Relaxed surfaces of Zr3Sr4N5 (R-3m)

Miller indices refer to the conventional cell with roughly a = 3.4 Å, c = 64.6 Å. A slab's termination, or an adsorbate's site, needn't be the most stable one. Unless it was free, the lattice is the bulk crystal's, which may come from another functional.

A (0001) slab with N3Sr2Zr2 beyond the crystal's formula (N8Sr6Zr5), relaxed in r2SCAN:
19
Lattice="3.4086 0 0 -1.7043 2.9519 0 0 0 45.3071" pbc="T T F"
Sr 0 0 7.69
N 1.704 0.984 9.306
Zr 0 1.968 10.506
N 0 0 11.809
Zr 1.704 0.984 13.099
N 0 1.968 14.301
Sr 0 0 15.915
Sr 0 1.968 19.825
N 0 0 21.432
Zr 1.704 0.984 22.654
N 0 1.968 23.875
Sr 0 0 25.482
Sr 0 1.968 29.392
N 0 0 31.006
Zr 1.704 0.984 32.208
N 0 1.968 33.498
Zr 0 0 34.801
N 1.704 0.984 36.001
Sr 0 1.968 37.617

A (0001) slab with N2Sr2Zr beyond the crystal's formula (N7Sr6Zr4), relaxed in r2SCAN:
17
Lattice="3.4086 0 0 -1.7043 2.9519 0 0 0 42.7536" pbc="T T F"
Sr 0 0 7.675
N 1.704 0.984 9.318
Zr 0 1.968 10.515
N 0 0 11.759
Sr 1.704 0.984 13.345
Sr 0 0 17.27
N 1.704 0.984 18.879
Zr 0 1.968 20.083
N 0 0 21.377
Zr 1.704 0.984 22.671
N 0 1.968 23.874
Sr 0 0 25.484
Sr 0 1.968 29.408
N 0 0 30.995
Zr 1.704 0.984 32.238
N 0 1.968 33.436
Sr 0 0 35.078
